Relaxed crystal structures

SrZnAsF (R-3m), relaxed in r2SCAN+rVV10:
{"group": "R-3m", "cell": {"a": 4.148, "c": 31.938}, "sites": [["Sr", "6c", 0, 0, 0.3855], ["Zn", "6c", 0, 0, 0.1957], ["As", "6c", 0, 0, 0.1145], ["F", "6c", 0, 0, 0.308]]}

LaZnAsO (R-3m), relaxed in r2SCAN+rVV10:
{"group": "R-3m", "cell": {"a": 4.087, "c": 31.957}, "sites": [["La", "6c", 0, 0, 0.3805], ["Zn", "6c", 0, 0, 0.1955], ["As", "6c", 0, 0, 0.1141], ["O", "6c", 0, 0, 0.3058]]}

CaZnAsF (R-3m), relaxed in r2SCAN:
{"group": "R-3m", "cell": {"a": 4.062, "c": 30.528}, "sites": [["Ca", "6c", 0, 0, 0.3836], ["Zn", "6c", 0, 0, 0.1963], ["As", "6c", 0, 0, 0.111], ["F", "6c", 0, 0, 0.3086]]}

LuZnAsO (R-3m), relaxed in r2SCAN+rVV10:
{"group": "R-3m", "cell": {"a": 3.887, "c": 30.415}, "sites": [["Lu", "6c", 0, 0, 0.3778], ["Zn", "6c", 0, 0, 0.1948], ["As", "6c", 0, 0, 0.1091], ["O", "6c", 0, 0, 0.306]]}

YZnAsO (P63mc), relaxed in r2SCAN+rVV10:
{"group": "P6_3mc", "cell": {"a": 3.923, "c": 10.518}, "sites": [["Y", "2b", "1/3", "2/3", 0.7702], ["Zn", "2a", 0, 0, 0.0061], ["As", "2b", "1/3", "2/3", 0.0771], ["O", "2a", 0, 0, 0.3155]]}
